Relaxed structures from a DFT study of the Al adatom on Al-terminated P21/m AuAl(001)

They can include metastable forms and reference structures, such as a clean host or a free molecule. Learned potentials proposed many of the starting structures, and made any amorphous part.

A slab (Al43Au36), relaxed in r2SCAN with the first 30 atoms held:
79
Lattice="10.2602 -6.3307 0 10.2602 6.3307 0 0 0 25" pbc="T T F"
Al 7.695 -3.153 6.5
Al 11.115 -3.153 6.5
Al 14.535 -3.153 6.5
Al 7.695 3.178 6.5
Al 11.115 3.178 6.5
Al 14.535 3.178 6.5
Al 2.565 0.207 7.404
Al 5.985 0.207 7.404
Al 9.405 0.207 7.404
Al 12.825 0.207 7.404
Al 16.245 0.207 7.404
Al 19.665 0.207 7.404
Au 5.985 -2.21 8.419
Au 9.405 -2.21 8.419
Au 12.825 -2.21 8.419
Au 16.245 -2.21 8.419
Au 9.405 4.121 8.419
Au 12.825 4.121 8.419
Au 7.695 -4.614 8.666
Au 11.115 -4.614 8.666
Au 4.275 1.717 8.666
Au 7.695 1.717 8.666
Au 11.115 1.717 8.666
Au 14.535 1.717 8.666
Al 4.275 -0.7 9.682
Al 7.695 -0.7 9.682
Al 11.115 -0.7 9.682
Al 14.535 -0.7 9.682
Al 17.955 -0.7 9.682
Al 11.115 5.631 9.682
Al 9.442 -3.73 10.597
Al 12.788 -3.729 10.597
Al 5.994 2.566 10.578
Al 9.432 2.576 10.59
Al 12.798 2.575 10.59
Al 16.236 2.566 10.576
Au 5.989 -1.41 11.631
Au 16.241 -1.409 11.634
Au 2.551 -1.405 11.671
Au 9.4 -1.395 11.701
Au 12.83 -1.395 11.701
Au 4.254 1.01 11.682
Au 7.711 1.002 11.707
Au 14.521 1.002 11.707
Au 17.974 1.009 11.682
Au 9.42 4.925 11.671
Au 11.116 -5.312 11.771
Au 11.114 0.995 11.756
Al 7.698 -2.979 12.849
Al 14.532 -2.978 12.85
Al 7.693 3.363 12.836
Al 14.536 3.363 12.836
Al 11.114 -2.899 12.936
Al 11.116 3.388 12.903
Al 5.961 0.321 13.643
Al 16.269 0.321 13.648
Al 2.677 0.236 13.716
Al 19.556 0.237 13.713
Al 9.382 0.302 13.756
Al 12.847 0.3 13.752
Au 11.116 -4.687 14.818
Au 6.003 -2.207 14.776
Au 16.227 -2.203 14.78
Au 9.283 -2.15 14.941
Au 12.943 -2.154 14.939
Au 7.665 1.767 14.916
Au 11.117 1.79 14.927
Au 14.561 1.766 14.916
Au 9.302 4.127 14.886
Au 12.929 4.129 14.889
Au 7.674 -4.575 14.963
Au 4.3 1.756 14.963
Al 11.114 5.61 15.732
Al 11.116 -0.537 15.849
Al 4.387 -0.603 15.87
Al 17.849 -0.604 15.87
Al 7.519 -0.543 15.868
Al 14.702 -0.544 15.867
Al 11.11 -3.045 16.671
